Relaxed surfaces of AsTe2Zn3 (Cmc21)

Miller indices refer to the conventional cell with roughly a = 12.6 Å, b = 7.2 Å, c = 6.8 Å. A slab's termination, or an adsorbate's site, needn't be the most stable one. Unless it was free, the lattice is the bulk crystal's, which may come from another functional.

A (023) slab (12 As, 24 Te and 36 Zn atoms), relaxed in r2SCAN+rVV10 with the first 30 atoms held:
72
Lattice="12.4711 0 0 -6.2355 12.765 0 0 0 25.5877" pbc="T T F"
Zn 6.236 4.709 10.674
As 0 9.12 10.675
Te -4.194 9.186 10.701
Te 4.194 9.186 10.701
Zn -1.931 4.814 11.008
Zn 1.931 4.814 11.008
As 0 5.313 12.339
Te 4.194 5.263 12.289
Te 8.277 5.263 12.289
Zn 1.931 0.776 12.522
Zn 10.54 0.776 12.522
Zn 6.236 1.124 12.481
Zn 0 7.712 12.613
As 6.236 12.122 12.615
Te -2.042 12.188 12.64
Te 2.042 12.188 12.64
Zn 4.304 7.817 12.947
Zn 8.167 7.817 12.947
Te -2.042 8.265 14.229
Te 2.042 8.265 14.229
As 6.236 8.316 14.278
Zn 0 4.126 14.42
Zn 4.304 3.778 14.462
Zn 8.167 3.778 14.462
Te 2.042 2.426 14.579
As 6.236 2.36 14.554
Te 10.429 2.426 14.579
Zn 6.236 10.714 14.552
Zn -1.931 10.819 14.887
Zn 1.931 10.819 14.887
Te -1.891 11.821 8.129
Te 1.891 11.821 8.129
As 6.236 11.611 8.213
Zn -4.212 12.747 8.448
Zn 4.212 12.747 8.448
Te -2.025 5.835 8.523
Te 2.025 5.835 8.523
As 6.236 6.209 8.798
Zn 4.1 7.104 9.145
Zn 8.371 7.104 9.145
Zn 0 7.256 9.253
Zn 4.432 1.194 9.51
Zn 8.039 1.194 9.51
Zn 0 0.521 10.205
Te 2.073 2.196 10.235
Te 10.398 2.196 10.235
As 6.236 2.35 10.412
Zn -1.901 10.568 10.504
Zn 1.901 10.568 10.504
Zn 6.236 10.745 10.538
Te -4.187 11.417 16.11
Te 4.187 11.417 16.11
As 0 11.425 16.226
As 0 5.378 16.46
Zn -1.714 6.998 16.517
Zn 1.714 6.998 16.517
Zn 6.236 1.05 16.567
As 6.236 7.921 16.679
Zn 1.811 1.202 16.952
Zn 10.66 1.202 16.952
Zn 6.236 5.569 17.049
Te 3.917 4.586 17.102
Te 8.554 4.586 17.102
Zn -4.188 9.122 17.294
Zn 4.188 9.122 17.294
Zn 0 9.658 17.82
Zn 0 3.546 17.876
Te 4.158 1.98 18.062
Te 8.313 1.98 18.062
As 0 1.36 18.566
Te -2.164 8.349 18.673
Te 2.164 8.349 18.673

A (101) slab (8 As, 16 Te and 24 Zn atoms), relaxed in r2SCAN+rVV10 with the first 18 atoms held:
48
Lattice="7.1488 0 0 0 14.2648 0 0 0 25.4324" pbc="T T F"
Zn 1.285 1.668 10.354
Zn 2.289 8.801 10.354
Te 5.932 1.36 11.136
Te 4.791 8.493 11.136
Zn 4.86 3.742 11.506
Zn 5.863 10.875 11.506
Te 2.357 3.242 12.181
Zn 1.016 5.54 12.248
Te 1.217 10.374 12.181
Zn 2.559 12.672 12.248
As 6.001 5.02 13.184
As 4.722 12.152 13.184
Zn 4.86 7.12 13.381
Zn 5.863 14.252 13.381
Te 2.357 6.812 14.163
Te 1.217 13.944 14.163
Zn 2.289 2.061 14.533
Zn 1.285 9.194 14.533
As 3.69 1.352 7.012
As 7.033 8.484 7.012
Zn 5.141 2.991 7.794
Zn 5.583 10.123 7.794
Te 1.587 2.765 7.899
Te 1.987 9.897 7.899
Zn 2.46 4.973 8.98
Zn 1.115 12.105 8.98
Zn 4.313 0.403 9.192
Te 5.075 5.1 9.152
Zn 6.41 7.536 9.192
Te 5.649 12.233 9.152
As 1.284 6.625 10.177
As 2.29 13.757 10.177
Te 4.796 1.527 15.226
Te 5.927 8.66 15.226
Zn 5.989 3.961 15.349
Zn 4.734 11.093 15.349
As 1.142 3.509 16.079
As 2.433 10.642 16.079
Zn 2.414 5.545 16.509
Zn 1.161 12.678 16.509
Zn 6.259 6.941 17.136
Zn 4.464 14.073 17.136
Te 4.759 4.908 17.469
Te 5.964 12.041 17.469
Zn 1.532 1.815 17.566
Zn 2.042 8.947 17.566
Te 1.248 6.841 18.587
Te 2.326 13.974 18.587

A (111) slab (12 As, 24 Te and 36 Zn atoms), relaxed in r2SCAN+rVV10 with the first 28 atoms held:
72
Lattice="9.953 0 0 4.8184 13.4264 0 0 0 28.1203" pbc="T T F"
Te 1.483 1.816 11.569
Te 8.869 8.529 11.569
Zn 3.012 6.403 11.75
Zn 10.398 13.116 11.75
Te 4.711 4.442 12.344
Te 12.097 11.155 12.344
Zn 9.059 2.137 12.671
Zn 6.492 8.85 12.671
Te 8.869 4.736 13.081
Te 6.301 11.449 13.081
Zn 3.362 2.395 13.32
Zn 10.747 9.108 13.32
As 4.771 0.532 13.863
As 12.157 7.246 13.863
Zn 6.492 5.262 14.102
Zn 13.878 11.975 14.102
As 8.829 0.862 14.69
As 6.261 7.575 14.69
Zn 10.747 5.52 14.751
Zn 8.18 12.234 14.751
Zn 6.53 1.135 15.373
Zn 3.962 7.848 15.373
Te 2.144 3.364 15.452
Te 9.53 10.077 15.452
Te 6.301 3.658 16.189
Te 3.734 10.371 16.189
Zn 10.398 1.533 16.37
Zn 7.831 8.246 16.37
Te 7.576 9.151 7.304
Te 9.167 3.487 7.811
Te 3.867 3.119 8.137
Te 11.568 9.931 8.099
Zn 6.059 10.97 8.074
Zn 6.626 7.304 8.849
Zn 3.995 0.779 8.931
Zn 11.55 7.598 8.881
Zn 8.879 1.166 8.961
As 4.659 12.382 9.231
As 7.497 5.058 9.275
Zn 9.193 10.009 9.303
Zn 1.512 3.429 9.37
Zn 5.683 3.62 10.044
As 11.386 5.702 10.147
Zn 13.271 10.491 10.053
As 8.794 12.259 10.148
Te 4.822 8.214 10.632
Zn 9.094 6.005 10.822
Zn 6.481 12.719 10.787
Te 7.165 1.565 10.872
Te 9.561 6.3 16.92
Te 6.998 13.019 16.987
Zn 3.902 3.96 17.334
Zn 11.29 10.719 17.274
Te 11.101 13.345 17.794
Zn 8.19 4.27 17.855
Te 3.776 6.558 17.906
Zn 5.562 11.026 18.006
As 9.606 2.39 18.446
As 7.035 9.16 18.477
Zn 11.218 7 18.821
Zn 3.833 0.303 18.999
Zn 8.532 0.363 19.064
Zn 6.109 7.096 19.087
As 3.21 2.661 19.241
As 10.949 9.354 19.263
Zn 8.748 10.207 19.749
Zn 11.123 3.6 19.877
Zn 12.691 10.572 20.108
Te 7.378 5.103 20.258
Te 4.726 12.016 20.394
Te 10.052 5.674 20.965
Te 8.633 12.29 21.123

A (312) slab (10 As, 20 Te and 30 Zn atoms), relaxed in r2SCAN+rVV10 with the first 24 atoms held:
60
Lattice="9.9808 0 0 0.0554 12.4042 0 0 0 27.7032" pbc="T T F"
Zn 6.154 6.382 11.475
Zn 5.951 2.1 11.651
Te 1.669 0.063 12.117
As 1.699 4.119 12.125
Te 1.66 8.296 12.161
Zn 9.477 4.145 13.072
Zn 9.151 8.44 13.093
Zn 9.33 12.267 13.248
As 4.924 2.121 13.818
Zn 3.406 3.998 13.801
Te 4.934 6.177 13.806
Te 4.998 10.348 13.761
Zn 3.538 0.169 13.968
Zn 3.391 8.292 14.145
Te 9.089 6.254 14.61
As 9.12 10.31 14.619
Te 9.025 2.083 14.655
Zn 6.536 2.227 15.586
Zn 6.917 10.336 15.565
Zn 6.714 6.054 15.742
Te 2.383 4.136 16.255
As 2.363 8.312 16.312
Zn 0.846 10.189 16.295
Te 2.374 12.368 16.299
Te 6.201 0.713 7.506
Te 0.175 10.489 8.434
Te 0.454 6.362 8.484
Zn 5.066 11.126 8.458
As 9.779 2.07 8.889
Zn 8.462 0.054 8.965
Zn 9.199 4.312 9.205
Te 4.377 6.984 9.517
Zn 9.159 8.363 9.519
Te 4.355 1.353 9.591
As 4.149 9.593 9.934
Zn 1.823 10.367 10.483
Zn 1.332 2.242 10.692
Zn 2.023 6.093 10.664
Te 7.521 4.157 11.218
As 7.626 8.285 11.298
Zn 6.054 10.094 11.385
Te 7.532 12.323 11.389
Zn 0.955 6.367 16.581
Zn 0.721 2.081 16.682
Te 6.341 0.027 17.061
As 6.515 4.122 17.112
Te 6.357 8.25 17.123
Zn 4.344 3.62 17.893
Zn 3.893 8.944 18.027
Zn 8.482 0.188 18.393
Zn 8.473 4.221 18.399
Zn 4.089 12.164 18.439
Zn 8.49 8.028 18.455
As 9.583 2.166 18.901
Te 9.624 10.324 18.88
Te 0.041 6.148 19.083
Zn 1.774 2.084 19.589
Zn 2.012 10.316 19.682
Te 4.192 2.055 19.95
As 4.258 10.269 19.973

A (011) slab (10 As, 20 Te and 30 Zn atoms), relaxed in r2SCAN+rVV10 with the first 21 atoms held:
60
Lattice="9.953 0 0 0 12.4711 0 0 0 27.4897" pbc="T T F"
Zn 5.58 0 11.485
Zn 5.929 4.304 11.458
Zn 5.929 8.167 11.458
Te 1.483 2.042 12.104
Te 1.483 10.429 12.104
As 1.443 6.236 12.163
Zn 9.097 6.236 12.899
Zn 9.059 1.931 13.247
Zn 9.059 10.54 13.247
As 4.771 0 13.759
Te 4.711 4.194 13.798
Te 4.711 8.277 13.798
Zn 3.362 1.931 13.945
Zn 3.362 10.54 13.945
Zn 3.012 6.236 13.972
As 8.829 0 14.65
Te 8.869 4.194 14.591
Te 8.869 8.277 14.591
Zn 6.53 0 15.386
Zn 6.492 4.304 15.734
Zn 6.492 8.167 15.734
Te 6.616 1.41 7.025
Te 6.616 11.061 7.025
Te 0.013 4.115 8.548
Te 0.013 8.356 8.548
Zn 4.759 1.976 8.762
Zn 4.759 10.495 8.762
Zn 8.459 2.033 8.877
Zn 8.459 10.438 8.877
As 9.66 0 9.201
Zn 8.831 6.236 9.476
Te 4.105 4.313 9.552
Te 4.105 8.158 9.552
As 3.904 0 9.758
Zn 1.655 0 10.486
Zn 1.625 4.297 10.663
Zn 1.625 8.174 10.663
Te 7.302 2.032 11.295
As 7.334 6.236 11.317
Te 7.302 10.439 11.295
As 2.031 6.236 16.193
Te 2.126 2.043 16.286
Te 2.126 10.428 16.286
Zn 0.362 0 16.557
Zn 0.695 4.264 16.597
Zn 0.695 8.207 16.597
Te 6.227 2.076 17.087
Te 6.227 10.395 17.087
As 6.368 6.236 17.189
Zn 4.071 6.236 17.261
Zn 3.882 1.444 18.137
Zn 3.882 11.028 18.137
Zn 8.392 2.102 18.472
Zn 8.299 6.236 18.543
Zn 8.392 10.369 18.472
As 9.404 0 18.843
Te 9.744 4.17 19.074
Te 9.744 8.301 19.074
Zn 1.633 0 19.618
As 3.903 0 20.025

A (111) slab (6 As, 12 Te and 18 Zn atoms), relaxed in r2SCAN+rVV10 with the first 12 atoms held:
36
Lattice="7.1874 0 0 3.5552 9.2964 0 0 0 27.5261" pbc="T T F"
Te 4.721 0.828 11.75
Zn 8.428 4.066 12.077
Te 5.932 4.816 12.487
Zn 9.706 8.133 12.726
As 4.762 8.784 13.268
Zn 4.592 2.784 13.508
As 2.348 3.395 14.095
Zn 5.87 6.852 14.157
Zn 1.272 1.346 14.779
Te 8.366 7.342 14.857
Te 6.021 2.033 15.594
Zn 2.283 5.101 15.776
Te 7.183 4.711 7.2
Te 9.036 8.991 7.515
Zn 2.314 3.738 8.292
Zn 4.037 8.258 8.388
As 4.895 3.761 8.59
Zn 7.935 6.845 8.675
Zn 5.75 1.605 9.416
As 5.842 7.567 9.621
Te 1.164 2.204 10.139
Zn 4.757 5.503 10.25
Te 9.446 6.195 10.867
Zn 2.286 0.04 11.2
Te 4.75 6.006 16.479
Zn 8.571 9.175 16.699
Te 2.493 0.719 17.024
Zn 5.99 3.857 17.517
As 8.282 4.564 17.834
Zn 4.967 7.966 18.333
Zn 2.673 2.935 18.433
As 9.785 8.487 18.668
Zn 8.325 6.601 18.975
Zn 4.65 0.658 19.734
Te 4.794 3.215 19.824
Te 6.587 7.927 20.405

A (023) slab (12 As, 24 Te and 36 Zn atoms), relaxed in r2SCAN+rVV10 with the first 34 atoms held:
72
Lattice="12.4711 0 0 -6.2355 12.765 0 0 0 26.2187" pbc="T T F"
Te -2.042 8.265 11.008
Te 2.042 8.265 11.008
As 6.236 8.316 11.058
Zn 4.304 3.778 11.241
Zn 8.167 3.778 11.241
Zn 0 4.126 11.199
As 6.236 2.36 11.334
Zn 6.236 10.714 11.332
Te 2.042 2.426 11.359
Te 10.429 2.426 11.359
Zn -1.931 10.819 11.666
Zn 1.931 10.819 11.666
Te -4.194 11.268 12.947
Te 4.194 11.268 12.947
As 0 11.319 12.997
Zn 6.236 7.129 13.139
Zn -1.931 6.781 13.18
Zn 1.931 6.781 13.18
Zn 6.236 0.952 13.271
As 0 5.363 13.273
Te 4.194 5.429 13.298
Te 8.277 5.429 13.298
Zn 1.931 1.057 13.606
Zn 10.54 1.057 13.606
Te 4.194 1.506 14.887
Te 8.277 1.506 14.887
As 0 1.556 14.936
Zn -4.304 9.784 15.12
Zn 4.304 9.784 15.12
Zn 0 10.132 15.078
Zn 0 3.955 15.21
Te -2.042 8.432 15.237
Te 2.042 8.432 15.237
As 6.236 8.365 15.212
Te 1.401 2.326 7.019
Te 11.07 2.326 7.019
Te -4.241 8.81 7.205
Te 4.241 8.81 7.205
As 0 9.238 7.323
Zn -2.143 10.037 7.838
Zn 2.143 10.037 7.838
Zn 6.236 10.262 7.966
Zn -1.952 4.464 8.411
Zn 1.952 4.464 8.411
Te 4.337 5.142 9.004
Te 8.134 5.142 9.004
Zn 1.805 0.869 9.227
Zn 10.666 0.869 9.227
As 0 5.522 9.242
Zn 0 7.933 9.31
Te -2.195 12.171 9.31
Te 2.195 12.171 9.31
As 6.236 12.1 9.419
Zn 4.31 7.745 9.648
Zn 8.161 7.745 9.648
Zn 6.236 0.629 9.78
Zn 4.203 4.121 15.615
Zn 8.269 4.121 15.615
Zn 6.236 6.165 15.999
Zn 6.236 12.577 16.526
Zn -2.12 12.354 16.617
Zn 2.12 12.354 16.617
As 6.236 4.042 16.993
Te -2.009 4.292 16.952
Te 2.009 4.292 16.952
As 0 11.462 17.175
Zn -1.456 6.817 17.26
Zn 1.456 6.817 17.26
Te -4.23 11.181 17.392
Te 4.23 11.181 17.392
Zn 0 9.392 18.231
As 0 7.261 19.105

A (112) slab (16 As, 32 Te and 48 Zn atoms), relaxed in r2SCAN+rVV10 with the first 38 atoms held:
96
Lattice="14.2065 0 0 0.0779 14.3745 0 0 0 26.3826" pbc="T T F"
Te 7.676 4.757 11.157
As 0.616 5.977 11.153
Te 7.715 11.944 11.157
As 0.655 13.164 11.153
Zn 12.701 4.881 11.365
Zn 12.74 12.068 11.365
Zn 5.333 5.918 11.515
Zn 5.372 13.106 11.515
Te 5.884 1.224 12.147
Te 5.923 8.411 12.147
Te 12.923 2.384 12.187
Te 12.962 9.571 12.187
Zn 10.499 1.293 12.327
Zn 10.538 8.48 12.327
Zn 3.637 2.576 12.452
Zn 3.676 9.763 12.452
As 4.036 4.817 13.206
Zn 1.882 5.905 13.186
Te 11.169 6.038 13.177
As 4.075 12.005 13.206
Zn 1.92 13.092 13.186
Te 11.208 13.225 13.177
Zn 8.961 4.62 13.451
Zn 9 11.807 13.451
Te 2.241 1.154 14.181
As 9.388 2.374 14.176
Te 2.28 8.341 14.181
As 9.427 9.562 14.176
Zn 7.266 1.278 14.388
Zn 7.305 8.465 14.388
Zn 14.105 2.316 14.539
Zn 14.144 9.503 14.539
Te 0.488 4.808 15.171
Te 7.527 5.968 15.21
Te 0.527 11.996 15.171
Te 7.566 13.155 15.21
Zn 5.103 4.877 15.35
Zn 5.142 12.064 15.35
Te 7.424 6.885 7.122
As 0.336 4.017 7.26
As 6.49 2.479 7.704
Te 13.362 8.353 7.823
Te 13.379 1.715 7.887
Zn 13.082 5.811 7.873
Zn 5.56 11.143 7.919
Zn 6.034 4.785 7.989
As 6.265 8.95 8.292
Zn 4.537 1.811 8.766
Te 11.66 12.096 8.908
Te 4.451 13.213 8.85
Zn 11.136 2.326 8.993
Zn 4.147 8.221 9.041
Zn 11.332 9.527 8.95
Te 11.067 4.915 9.194
Te 3.918 5.715 9.227
Zn 1.445 4.556 9.329
Zn 8.838 6.335 9.356
Zn 2.321 12.161 9.863
Zn 9.617 13.23 9.918
Zn 7.257 2.326 10.02
As 9.435 1.208 10.165
Te 2.444 2.237 10.19
As 9.628 8.432 10.164
Te 2.333 9.588 10.16
Zn 0.072 0.991 10.298
Zn 14.233 8.158 10.301
Zn 7.512 9.481 10.338
Zn 12.513 13.402 15.386
Zn 12.334 6.005 15.562
As 12.717 1.276 16.135
Te 5.527 2.352 16.14
As 12.735 8.332 16.099
Te 5.746 9.561 16.214
Zn 10.557 2.388 16.283
Zn 10.584 9.445 16.313
Zn 3.275 0.906 16.632
Zn 3.427 8.292 16.624
As 3.627 5.887 16.919
Zn 9.221 6.33 17.13
Zn 1.995 4.2 17.248
As 3.762 12.992 17.183
Te 11.373 12.016 17.292
Zn 7.526 1.952 17.523
Te 11.165 4.699 17.475
Zn 1.652 11.821 17.565
Zn 0.123 8.724 17.689
Zn 8.756 13.142 17.713
Zn 14.065 0.683 17.967
Zn 7.444 10.128 18.124
Te 9.589 1.159 18.527
Te 9.435 8.486 18.486
Zn 5.63 12.546 18.515
Te 1.96 2.065 18.627
Te 2.251 9.478 18.678
Te 13.564 12.681 19.001
As 7.641 12.033 19.548
